Relaxed surfaces of LaPt2Zn4 (P42/mnm)

Miller indices refer to the conventional cell with roughly a = 7.7 Å, c = 4.3 Å. A slab's termination, or an adsorbate's site, needn't be the most stable one. Unless it was free, the lattice is the bulk crystal's, which may come from another functional.

A (211) slab (8 La, 16 Pt and 32 Zn atoms), relaxed in r2SCAN:
56
Lattice="8.7215 0 0 -4.0979 10.6246 0 0 0 25.3703" pbc="T T F"
Zn 5.602 0.188 7.989
Zn 2.952 8.178 8.147
Pt 4.02 2.185 8.2
Zn 1.792 3.373 8.345
Pt -0.211 1.856 8.527
Zn 1.201 6.205 8.591
La 4.61 5.132 8.727
La -1.901 10.548 8.671
Zn -0.644 4.415 8.803
Zn -1.356 7.022 8.853
Pt 0.632 8.659 9.01
Pt 5.115 8.142 9.419
Zn 6.215 2.209 9.497
Zn 3.602 10.321 9.582
Pt 2.142 4.812 10.542
Zn 3.573 2.616 10.629
Zn 4.987 0.045 10.653
Pt 6.469 4.329 10.892
Zn -0.193 5.858 11.125
Zn -0.828 8.609 11.174
La 0.26 2.398 11.321
La 2.533 7.739 11.343
Zn 5.965 6.826 11.471
Zn -3.438 9.549 11.634
Pt 2.698 0.479 11.748
Pt 7.093 0.081 12.123
Zn 4.201 4.806 12.098
Zn 5.641 2.3 12.279
Zn 1.557 5.091 13.091
Pt 0.105 7.31 13.247
Zn 2.998 2.584 13.272
Pt 4.5 6.911 13.622
Zn -2.184 8.466 13.737
Zn 1.234 0.565 13.899
La -1.783 4.993 14.05
La 0.567 10.276 14.028
Zn 7.391 1.533 14.245
Zn 3.928 9.406 14.197
Pt 0.729 3.062 14.479
Zn 3.625 4.775 14.741
Zn 2.211 7.346 14.717
Pt 5.057 2.579 14.828
Zn -0.501 7.694 15.788
Zn 0.984 5.181 15.873
Pt -2.015 9.873 15.951
Pt 2.469 9.356 16.36
Zn 8.555 0.369 16.517
La 2.588 2.259 16.643
Zn -0.879 2.976 16.567
La 5.002 7.468 16.699
Zn 5.998 1.185 16.779
Pt -1.313 5.535 16.843
Zn 5.406 4.018 17.025
Pt 3.178 5.206 17.17
Zn 0.148 9.837 17.223
Zn 1.596 7.203 17.381

A (221) slab (10 La, 20 Pt and 40 Zn atoms), relaxed in r2SCAN with the first 24 atoms held:
70
Lattice="10.7884 0 0 5.3942 10.0288 0 0 0 26.743" pbc="T T F"
La 5.394 5.346 11.231
Pt 8.406 5.346 11.231
Pt 13.17 5.346 11.231
Zn 3.002 2.811 11.274
Zn 7.787 2.811 11.274
Zn 3.995 0.167 11.487
Zn 6.794 0.167 11.487
Pt 5.394 2.282 12.102
La 10.788 7.127 12.367
Pt 10.788 1.944 12.633
Zn 9.389 4.059 13.247
Zn 12.188 4.059 13.247
Zn 2.392 1.415 13.461
Zn 8.396 1.415 13.461
Zn 7.787 6.375 13.547
Zn 13.79 6.375 13.547
La 5.394 8.909 13.504
Pt 8.406 8.909 13.504
Pt 13.17 8.909 13.504
Zn 3.995 3.731 13.761
Zn 6.794 3.731 13.761
Pt 5.394 5.846 14.376
La 5.394 0.662 14.641
Pt 10.788 5.507 14.907
La 10.788 0.191 8.053
Pt 5.394 4.966 8.408
Zn 3.836 6.983 8.726
Zn 6.952 6.983 8.726
La 5.394 1.821 8.921
Zn 3.003 4.251 8.868
Zn 7.785 4.251 8.868
Zn 8.405 9.262 8.896
Zn 13.172 9.262 8.896
Pt 2.324 1.744 9.037
Pt 8.465 1.744 9.037
Zn 9.464 6.701 9.274
Zn 12.113 6.701 9.274
Pt 10.788 8.833 9.783
La 10.788 3.579 10.099
Pt 5.394 8.392 10.302
Zn 1.408 0.448 11.045
Zn 9.381 0.448 11.045
Zn 7.768 7.891 11.221
Zn 13.809 7.891 11.221
Zn 9.416 7.628 15.547
Zn 12.161 7.628 15.547
Zn 8.411 4.869 15.61
Zn 13.166 4.869 15.61
Pt 3.137 2.401 15.813
Pt 7.652 2.401 15.813
La 10.788 2.379 15.78
Zn 7.719 9.948 15.758
Zn 13.857 9.948 15.758
Zn 4.023 7.36 16.009
Zn 6.766 7.36 16.009
Pt 5.394 9.419 16.758
La 5.394 4.344 17.005
Pt 10.788 8.929 17.33
Zn 4.072 1.029 17.768
Zn 6.716 1.029 17.768
Pt 7.923 5.957 17.798
Pt 13.654 5.957 17.798
Zn 8.283 8.522 17.976
Zn 13.294 8.522 17.976
Zn 2.382 3.451 18.11
Zn 8.406 3.451 18.11
La 10.788 5.902 18.08
Zn 1.561 0.771 18.289
Zn 9.227 0.771 18.289
Pt 10.788 2.758 18.591

A (111) slab (16 La, 32 Pt and 64 Zn atoms), relaxed in r2SCAN:
112
Lattice="8.7215 0 0 -4.0979 16.9548 0 0 0 28.9492" pbc="T T F"
La 0.026 0.006 8.163
Zn 7.069 3.144 8.249
Zn 5.307 1.007 8.272
Zn 3.263 9.281 8.265
Zn 4.996 11.568 8.272
Zn 2.746 1.803 8.75
Zn 3.484 13.906 8.741
Zn 5.823 5.621 8.83
Zn 0.538 10.09 8.798
Pt 4.762 3.289 9.21
Pt 2.639 11.541 9.165
La 2.231 5.159 9.375
La 0.198 13.504 9.395
Pt 2.19 15.977 9.446
Pt 0.453 2.606 9.473
Pt -1.596 11.203 9.543
Pt 4.131 7.346 9.579
Pt -0.258 7.007 9.767
Pt -2.273 15.539 9.802
Zn -3.068 13.193 10.25
Zn -0.158 16.819 10.233
Zn -0.969 4.655 10.294
Zn 1.838 8.324 10.284
Zn 6.233 7.017 11.022
Zn -0.736 9.231 10.957
Zn 1.4 0.797 11.092
La 4.625 10.069 11.104
Zn 4.17 15.429 11.065
La 6.628 1.649 11.188
Zn 3.302 2.61 11.284
Zn 4.927 4.749 11.341
Zn 1.234 11.022 11.325
Zn 2.902 13.093 11.284
Zn 0.647 3.317 12.002
Zn -1.393 11.815 12.038
Zn 1.524 15.535 11.963
Zn 3.578 7.043 12.075
Pt 0.675 13.218 12.63
Pt 4.124 0.621 12.732
Pt 2.679 4.716 12.658
Pt 5.001 12.781 12.737
Pt 7.045 4.299 12.773
La 0.261 6.642 12.777
Pt 2.125 9.084 12.76
La -1.765 15.128 12.854
Pt 8.539 0.139 13.043
Pt 6.51 8.627 12.997
Zn -0.144 10.039 13.627
Zn 3.514 14.737 13.644
Zn 1.885 1.606 13.661
Zn 5.603 6.286 13.663
Zn 6.21 0.184 14.228
Zn 4.211 8.649 14.243
Zn 5.928 10.85 14.218
Zn 7.956 2.383 14.251
La 4.608 3.238 14.486
La 2.59 11.69 14.463
Zn 1.271 4.079 14.731
Zn 2.987 6.279 14.706
Zn -0.758 12.545 14.698
Zn 0.988 14.744 14.722
Zn 3.684 0.192 15.306
Zn 7.342 4.89 15.322
Zn 1.595 8.642 15.286
Zn 5.313 13.322 15.288
Pt -1.341 14.789 15.906
Pt 0.689 6.301 15.952
La -3.857 16.755 16.095
Pt 2.197 2.147 16.212
Pt 5.073 5.844 16.189
La -1.784 8.286 16.172
Pt 0.154 10.629 16.176
Pt 3.074 14.307 16.217
Pt 6.523 1.71 16.32
Pt 4.519 10.212 16.291
Zn -0.13 3.113 16.911
Zn 3.62 7.885 16.875
Zn -2.171 11.612 16.947
Zn 1.576 16.348 16.986
Zn 5.965 3.907 17.624
Zn 2.271 10.179 17.609
Zn 4.296 1.835 17.665
Zn 3.896 12.319 17.666
La 2.573 4.86 17.845
La 0.57 13.279 17.761
Zn 0.965 7.911 17.927
Zn -2.924 14.131 17.857
Zn -1.07 16.454 17.884
Zn -0.787 5.698 17.993
Zn 1.545 1.735 18.699
Zn 5.36 6.604 18.666
Zn -0.554 10.273 18.655
Zn 3.258 15.064 18.717
Pt -3.348 16.344 19.147
Pt -1.266 7.922 19.182
Pt 0.073 3.725 19.406
Pt 3.067 7.583 19.37
Pt -1.976 12.323 19.477
Pt 0.91 15.907 19.504
La 7 1.424 19.554
La 4.968 9.769 19.574
Pt 2.437 11.639 19.739
Pt 4.56 3.388 19.784
Zn 1.375 9.308 20.119
Zn 3.715 1.022 20.208
Zn 6.66 4.839 20.151
Zn 4.452 13.125 20.2
Zn 2.202 3.36 20.677
Zn 3.935 5.647 20.684
Zn 0.129 11.784 20.7
Zn 1.892 13.922 20.678
La -1.55 14.922 20.786

A (110) slab (4 La, 8 Pt and 16 Zn atoms), relaxed in r2SCAN with the first 14 atoms held:
28
Lattice="4.2273 0 0 0 10.7884 0 0 0 25.446" pbc="T T F"
La 0 0 10.832
Pt 2.114 2.382 10.832
La 2.114 5.394 10.832
Pt 2.114 8.406 10.832
Zn 0 3.002 12.232
Zn 0 7.787 12.232
Zn 2.114 1.4 13.225
Pt 0 5.394 13.214
Zn 2.114 9.389 13.225
Pt 0 0 13.844
Zn 2.114 3.995 13.834
Zn 2.114 6.794 13.834
Zn 0 2.392 14.827
Zn 0 8.396 14.827
Zn 2.114 3.994 8.028
Zn 2.114 6.795 8.028
Pt 0 0 8.093
Zn 2.114 1.363 8.411
Zn 2.114 9.426 8.411
Pt 0 5.394 8.479
Zn 0 2.85 9.169
Zn 0 7.938 9.169
La 2.114 0 16.203
La 0 5.394 16.247
Pt 2.114 3.038 16.28
Pt 2.114 7.751 16.28
Zn 0 2.361 17.501
Zn 0 8.427 17.501

A (310) slab (10 La, 20 Pt and 40 Zn atoms), relaxed in r2SCAN:
70
Lattice="4.2273 0 0 0 24.1236 0 0 0 27.42" pbc="T T F"
Pt 2.114 0.295 8.159
Zn 2.114 19.158 8.318
Zn 0 23.061 8.265
Zn 2.114 7.052 8.547
Zn 0 17.655 8.511
Pt 0 20.512 8.478
La 2.114 14.299 8.934
La 0 2.329 9.025
Zn 0 5.766 9.218
Zn 2.114 9.772 9.199
Pt 0 8.351 9.289
Zn 0 11.268 9.287
Zn 2.114 21.731 9.372
Pt 2.114 17.064 9.856
Pt 2.114 4.579 9.978
Zn 2.114 0.098 10.617
Pt 0 13.385 10.751
Zn 0 15.979 10.909
Zn 2.114 11.754 10.989
La 0 19.405 11.081
Zn 0 22.757 11.3
Zn 0 9.813 11.378
Zn 0 4.423 11.632
La 2.114 7.18 11.592
Pt 0 1.182 11.73
Zn 2.114 2.691 11.722
Zn 2.114 14.324 12.043
Pt 2.114 21.516 12.044
Zn 2.114 17.021 12.486
Pt 2.114 9.925 12.836
Zn 0 15.416 13.534
La 2.114 0 13.71
Zn 2.114 4.584 13.68
Pt 0 6.117 13.669
La 0 12.062 13.71
Zn 2.114 19.54 13.74
Zn 0 21.323 13.669
Zn 0 2.801 13.751
Pt 0 18.006 13.751
Zn 0 8.708 13.886
Pt 2.114 14.199 14.584
Zn 2.114 7.102 14.934
Pt 2.114 2.608 15.376
Zn 2.114 9.8 15.377
Zn 2.114 21.432 15.698
Pt 0 22.942 15.69
La 2.114 16.944 15.828
Zn 0 19.7 15.788
Zn 0 14.31 16.042
Zn 0 1.367 16.12
La 0 4.718 16.339
Zn 2.114 12.369 16.431
Zn 0 8.145 16.511
Pt 0 10.738 16.669
Zn 2.114 24.026 16.803
Pt 2.114 19.544 17.442
Pt 2.114 7.059 17.564
Zn 2.114 2.392 18.048
Zn 0 12.856 18.133
Pt 0 15.773 18.131
Zn 2.114 14.352 18.221
Zn 0 18.357 18.202
La 0 21.794 18.395
La 2.114 9.825 18.486
Pt 0 3.611 18.942
Zn 0 6.468 18.909
Zn 2.114 17.072 18.874
Zn 2.114 4.965 19.102
Zn 0 1.062 19.155
Pt 2.114 23.828 19.261

A (210) slab (16 La, 32 Pt and 64 Zn atoms), relaxed in r2SCAN:
112
Lattice="8.4546 0 0 0 17.058 0 0 0 29.2864" pbc="T T F"
La 2.114 15.199 8.006
Zn 2.114 7.902 8.308
Zn 6.341 7.953 8.301
Zn 2.114 10.72 8.627
Zn 0.009 12.253 8.576
Zn 4.218 12.253 8.576
Zn 6.341 10.745 8.76
Pt 0.007 9.305 8.903
Pt 4.221 9.305 8.903
Pt 6.341 1.389 8.95
Pt 2.114 0.948 9.051
Zn 4.246 6.729 9.177
Zn 8.436 6.729 9.177
Zn 4.373 17.012 9.505
Zn 8.309 17.012 9.505
La 4.245 3.33 9.56
La 8.437 3.33 9.56
Pt 0.057 14.502 9.885
Pt 4.17 14.502 9.885
Zn 6.341 13.031 10.03
Pt 2.114 5.645 10.1
Pt 6.341 5.636 10.17
Zn 2.114 12.915 10.21
Zn 0.01 11.028 10.791
Zn 4.218 11.028 10.791
Zn 6.341 15.604 10.869
Zn 2.114 15.69 11.052
La 2.114 8.462 11.294
La 6.341 8.455 11.291
Zn 2.114 1.329 11.511
Zn 6.341 1.279 11.458
Zn 0.018 5.752 11.777
Zn 4.21 5.752 11.777
Zn 2.114 4.024 12.144
Zn 6.341 4.019 12.201
Pt 2.114 11.342 12.231
Pt 6.341 11.385 12.158
Pt 4.233 2.51 12.445
Pt 8.449 2.51 12.445
Zn 0.012 16.977 12.51
Zn 4.215 16.977 12.51
La 4.239 13.632 12.827
La 8.443 13.632 12.827
Zn 4.248 10.296 13.346
Zn 8.434 10.296 13.346
Pt 0.01 7.712 13.499
Pt 4.218 7.712 13.499
Pt 6.341 15.883 13.494
Pt 2.114 15.904 13.608
Zn 2.114 6.216 13.786
Zn 6.341 6.241 13.752
Zn 0.025 4.486 14.143
Zn 4.202 4.486 14.143
Zn 2.114 8.911 14.538
Zn 6.341 8.889 14.508
La 6.341 1.683 14.616
La 2.114 1.728 14.67
Zn 6.341 11.559 14.748
Zn 2.114 11.58 14.778
Zn 4.252 15.984 15.144
Zn 8.43 15.984 15.144
Zn 2.114 14.228 15.534
Zn 6.341 14.253 15.5
Pt 6.341 4.566 15.678
Pt 2.114 4.587 15.793
Pt 4.237 12.757 15.788
Pt 8.445 12.757 15.788
Zn 0.021 10.173 15.94
Zn 4.206 10.173 15.94
La 0.012 6.837 16.459
La 4.215 6.837 16.459
Pt 0.005 0.902 16.841
Pt 4.222 0.902 16.841
Zn 4.239 3.492 16.776
Zn 8.443 3.492 16.776
Pt 2.114 9.085 17.129
Pt 6.341 9.127 17.055
Zn 6.341 16.446 17.143
Zn 2.114 16.451 17.085
Zn 4.245 14.717 17.509
Zn 8.437 14.717 17.509
Zn 2.114 2.133 17.829
Zn 6.341 2.083 17.775
La 2.114 12.014 17.995
La 6.341 12.008 17.992
Zn 6.341 4.78 18.234
Zn 2.114 4.866 18.417
Zn 4.237 9.442 18.496
Zn 8.445 9.442 18.496
Zn 6.341 7.554 19.076
Pt 2.114 14.834 19.117
Pt 6.341 14.824 19.186
Zn 2.114 7.439 19.257
Pt 4.285 5.968 19.402
Pt 8.397 5.968 19.402
La 0.018 0.082 19.726
La 4.21 0.082 19.726
Zn 0.146 3.458 19.782
Zn 4.082 3.458 19.782
Zn 0.019 13.741 20.109
Zn 4.209 13.741 20.109
Pt 6.341 2.463 20.236
Pt 2.114 2.023 20.336
Pt 4.234 11.165 20.383
Pt 8.448 11.165 20.383
Zn 2.114 9.725 20.526
Zn 4.237 8.217 20.71
Zn 8.445 8.217 20.71
Zn 6.341 9.749 20.659
Zn 2.114 12.517 20.986
Zn 6.341 12.568 20.979
La 6.341 5.271 21.28

A (201) slab (8 La, 16 Pt and 32 Zn atoms), relaxed in r2SCAN:
56
Lattice="7.6286 0 0 0 11.3875 0 0 0 26.7013" pbc="T T F"
Zn 4.811 2.334 8.047
Zn 4.471 10.845 8.001
Pt 5.373 4.789 8.44
La 3.699 7.37 8.531
Zn 2.966 3.924 8.833
Pt 2.261 10.017 8.758
Zn 2.604 1.265 8.875
Zn 7.056 6.551 9.181
Zn 6.602 9.571 9.239
Pt 5.987 0.661 9.557
La 7.551 3.286 9.729
Pt 1.732 5.829 10.005
Zn 1.045 8.369 10.317
Zn 0.663 11.292 10.275
Zn 4.505 2.381 10.79
Zn 4.913 5.335 10.835
Pt 5.546 7.882 10.865
La 3.812 10.433 11.185
Pt 2.117 1.681 11.422
Zn 2.696 4.207 11.752
Zn 3.175 7.109 11.786
Zn 6.6 1.102 12.085
Zn 6.998 9.671 12.113
Pt 5.993 3.65 12.443
La 0.033 6.325 12.647
Pt 1.706 8.939 12.86
Zn 0.7 2.951 13.159
Zn 1.166 0.105 13.25
Zn 4.515 5.479 13.542
Zn 4.98 8.325 13.451
Pt 5.521 10.879 13.841
La 3.847 2.104 14.054
Pt 2.178 4.78 14.258
Zn 2.786 7.328 14.617
Zn 3.184 10.146 14.589
Zn 6.989 1.32 14.915
Zn 6.51 4.223 14.95
Pt 5.931 6.749 15.28
La 7.627 9.384 15.516
Pt 1.732 0.547 15.836
Zn 1.099 3.095 15.867
Zn 0.691 6.048 15.912
Zn 4.86 0.06 16.384
Zn 4.477 8.525 16.426
Pt 5.547 2.601 16.697
La 3.736 5.144 16.972
Pt 2.172 7.768 17.144
Zn 3.242 1.879 17.521
Zn 2.787 10.246 17.462
Zn 6.418 7.165 17.826
Zn 6.781 4.506 17.869
Pt 6.075 9.8 17.943
La 7.513 1.059 18.17
Pt 1.559 3.641 18.261
Zn 0.997 6.095 18.654
Zn 0.657 8.972 18.7

A (301) slab (10 La, 20 Pt and 40 Zn atoms), relaxed in r2SCAN:
70
Lattice="7.6286 0 0 0 14.7995 0 0 0 26.7724" pbc="T T F"
Zn 4.682 6.648 8.072
Zn 6.761 14.048 8.072
Zn 0.616 1.312 8.713
Zn 3.198 8.712 8.713
Pt 2.349 6.27 8.886
Pt 1.465 13.669 8.886
La 3.796 3.611 9.103
La 0.018 11.011 9.103
Pt 5.59 1.048 9.392
Pt 5.853 8.448 9.392
Zn 6.606 5.853 9.503
Zn 4.837 13.252 9.503
Zn 6.994 3.118 9.957
Zn 4.449 10.517 9.957
Zn 3.177 0.38 10.053
Zn 0.638 7.78 10.053
Zn 1.105 4.958 10.716
Zn 2.709 12.357 10.716
Pt 1.731 2.388 10.783
Pt 2.084 9.788 10.783
La 3.813 7.093 11.256
La 0.001 14.493 11.256
Pt 5.476 4.518 11.48
Pt 5.967 11.918 11.48
Zn 4.904 1.958 11.691
Zn 6.539 9.358 11.691
Zn 6.999 6.518 12.192
Zn 4.444 13.918 12.192
Zn 3.115 3.918 12.383
Zn 0.7 11.318 12.383
Zn 2.66 1.151 12.888
Zn 1.154 8.551 12.888
Pt 1.702 5.977 13.107
Pt 2.112 13.377 13.107
La 0 3.313 13.386
La 3.814 10.712 13.386
Pt 5.926 0.648 13.665
Pt 5.516 8.047 13.665
Zn 4.968 5.474 13.885
Zn 6.475 12.874 13.885
Zn 4.514 2.707 14.39
Zn 6.929 10.107 14.39
Zn 0.629 0.107 14.581
Zn 3.185 7.507 14.581
Zn 2.725 4.667 15.081
Zn 1.09 12.067 15.081
Pt 2.153 2.107 15.293
Pt 1.661 9.506 15.293
La 7.628 6.932 15.516
La 3.815 14.331 15.516
Pt 5.898 4.237 15.99
Pt 5.545 11.637 15.99
Zn 6.523 1.667 16.056
Zn 4.92 9.067 16.056
Zn 4.452 6.245 16.719
Zn 6.991 13.645 16.719
Zn 0.634 3.507 16.816
Zn 3.18 10.907 16.816
Zn 1.022 0.772 17.269
Zn 2.792 8.172 17.269
Pt 2.038 5.577 17.38
Pt 1.776 12.977 17.38
La 3.832 3.014 17.669
La 7.611 10.414 17.669
Pt 5.279 0.356 17.886
Pt 6.164 7.755 17.886
Zn 7.013 5.313 18.059
Zn 4.43 12.713 18.059
Zn 0.868 7.377 18.7
Zn 2.946 14.776 18.7

A (101) slab (6 La, 12 Pt and 24 Zn atoms), relaxed in r2SCAN:
42
Lattice="7.6286 0 0 0 8.7215 0 0 0 27.413" pbc="T T F"
Zn 4.929 1.623 8.153
Zn 6.514 5.984 8.153
Pt 5.413 3.923 9.073
Pt 6.03 8.284 9.073
Zn 3.097 3.038 9.573
Zn 0.717 7.398 9.573
La 7.609 2.125 9.96
La 3.834 6.486 9.96
Zn 4.489 0.986 10.625
Zn 6.954 5.346 10.625
Pt 2.125 0.21 11.005
Pt 1.69 4.571 11.005
Zn 4.919 3.741 11.6
Zn 6.523 8.101 11.6
Zn 2.623 2.469 12.212
Zn 1.191 6.83 12.212
Pt 5.946 1.662 12.657
Pt 5.497 6.023 12.657
Zn 0.692 0.751 13.116
Zn 3.122 5.112 13.116
La 0 4.098 13.707
La 3.814 8.459 13.707
Zn 4.506 3.084 14.297
Zn 6.937 7.445 14.297
Pt 2.132 2.173 14.756
Pt 1.683 6.533 14.756
Zn 6.437 1.366 15.201
Zn 5.006 5.727 15.201
Zn 1.105 0.094 15.813
Zn 2.709 4.455 15.813
Pt 5.939 3.625 16.408
Pt 5.504 7.985 16.408
Zn 0.675 2.849 16.788
Zn 3.14 7.21 16.788
La 3.794 1.71 17.453
La 0.02 6.071 17.453
Zn 6.911 0.797 17.84
Zn 4.532 5.158 17.84
Pt 2.215 4.273 18.34
Pt 1.599 8.634 18.34
Zn 1.115 2.212 19.26
Zn 2.699 6.573 19.26

A (701) slab (20 La, 40 Pt and 80 Zn atoms), relaxed in r2SCAN:
140
Lattice="7.6286 0 0 0 30.5585 0 0 0 26.1929" pbc="T T F"
Zn 7.041 10.747 8.029
Zn 4.518 26.057 8.02
La 7.416 30.398 7.986
Pt 5.525 8.746 8.206
Zn 0.764 12.983 8.203
Pt 5.942 23.984 8.164
Zn 3.085 28.197 8.2
Zn 4.891 6.402 8.738
Zn 3.058 8.419 8.843
Zn 6.574 21.657 8.782
Zn 0.765 23.678 8.829
Pt 5.802 12.804 8.935
Pt 2.127 25.878 8.938
Pt 5.774 28.175 8.924
Zn 4.405 30.305 8.922
La 7.561 4.126 9.005
Pt 1.806 10.676 8.96
Zn 6.95 15.035 8.992
La 3.978 19.295 9.032
Zn 2.984 1.841 9.158
Zn 0.767 17.121 9.226
Zn 3.259 12.749 9.4
Pt 5.831 1.746 9.679
Zn 4.741 10.578 9.704
Zn 6.606 25.818 9.727
Zn 0.632 27.826 9.696
Pt 2.013 30.014 9.723
Zn 4.405 3.941 9.811
Pt 1.758 14.76 9.849
Pt 5.703 17.069 9.946
Zn 7.078 19.266 9.89
Zn 2.668 6.045 10.041
La 0.015 8.271 9.976
La 3.825 23.54 9.95
Zn 1.197 21.309 10.071
Zn 4.851 14.61 10.562
Zn 0.603 1.412 10.732
Zn 3.213 16.664 10.738
Pt 2.06 3.591 10.843
Zn 6.4 29.886 10.826
Pt 1.801 18.842 10.85
Pt 5.972 5.706 10.957
La 0.077 12.303 11.038
Pt 5.461 21.006 11.003
Zn 4.536 7.919 11.115
Zn 6.926 23.172 11.145
La 3.754 27.506 11.087
Zn 1.08 25.315 11.202
Zn 2.698 10.093 11.261
Zn 6.465 3.266 11.784
Zn 4.933 18.6 11.89
Zn 0.696 5.515 11.959
Zn 4.43 12.008 12.022
Zn 3.113 20.782 11.974
La 3.767 1.115 12.051
Pt 2.151 7.677 12.067
Pt 5.927 9.886 12.062
La 0.052 16.326 12.057
Pt 1.68 22.935 12.116
Pt 5.509 25.129 12.077
Zn 6.928 27.291 12.055
Zn 1.118 29.452 12.109
Zn 2.764 14.125 12.167
Zn 6.479 7.419 12.948
Pt 5.91 13.901 12.966
Zn 4.917 22.691 12.993
Zn 6.945 0.793 13.119
La 3.826 5.193 13.071
Zn 0.665 9.568 13.096
Zn 4.479 16.087 13.097
La 0.012 20.462 13.122
Zn 3.131 24.862 13.074
Pt 1.633 27.048 13.107
Pt 5.447 29.166 13.086
Zn 1.102 2.964 13.2
Pt 2.096 11.755 13.227
Zn 2.665 18.236 13.245
Zn 6.579 11.531 14.026
Pt 1.695 0.526 14.115
Pt 5.494 2.72 14.076
La 3.866 9.329 14.136
Pt 2.113 15.769 14.13
Pt 5.965 17.978 14.126
La 7.581 24.541 14.142
Zn 4.932 26.761 14.084
Zn 3.114 28.923 14.138
Zn 6.927 4.874 14.219
Zn 0.616 13.647 14.171
Zn 4.511 20.141 14.234
Zn 1.118 7.055 14.302
Zn 2.651 22.389 14.409
Zn 6.512 15.562 14.932
Zn 4.894 0.34 14.991
Zn 3.111 2.483 15.048
Zn 0.721 17.736 15.077
La 7.568 28.707 15.106
Pt 1.647 4.649 15.19
La 3.891 13.352 15.155
Pt 2.158 19.949 15.236
Pt 5.615 6.813 15.343
Pt 5.875 22.064 15.35
Zn 2.586 26.328 15.367
Zn 7.028 8.991 15.455
Zn 4.417 24.243 15.461
Zn 1.036 11.045 15.631
Zn 5.012 4.346 16.121
La 0.011 2.115 16.243
Pt 1.889 8.586 16.247
La 3.829 17.384 16.217
Zn 6.482 19.611 16.151
Zn 3.263 6.389 16.303
Pt 5.572 10.895 16.344
Zn 0.59 21.715 16.382
Zn 0.926 15.077 16.489
Pt 2.017 23.909 16.514
Pt 5.828 26.2 16.47
Zn 4.446 28.388 16.496
Zn 2.791 30.396 16.466
Zn 7.073 12.907 16.793
Zn 4.581 8.534 16.967
Zn 6.799 23.815 17.035
La 0.164 6.36 17.161
Zn 3.136 10.62 17.201
Pt 5.62 14.979 17.233
La 3.746 21.529 17.188
Pt 1.988 12.852 17.258
Zn 6.872 17.237 17.35
Zn 0.591 25.909 17.271
Pt 1.96 28.039 17.269
Pt 5.942 30.336 17.255
Zn 4.579 1.977 17.363
Zn 2.76 3.999 17.41
Zn 1.077 19.254 17.454
Pt 2.128 1.672 18.029
Zn 4.579 12.672 17.99
Pt 1.711 16.909 17.987
Zn 6.899 28.016 17.993
Zn 3.227 14.909 18.164
La 3.602 25.815 18.206
Zn 0.703 30.157 18.172
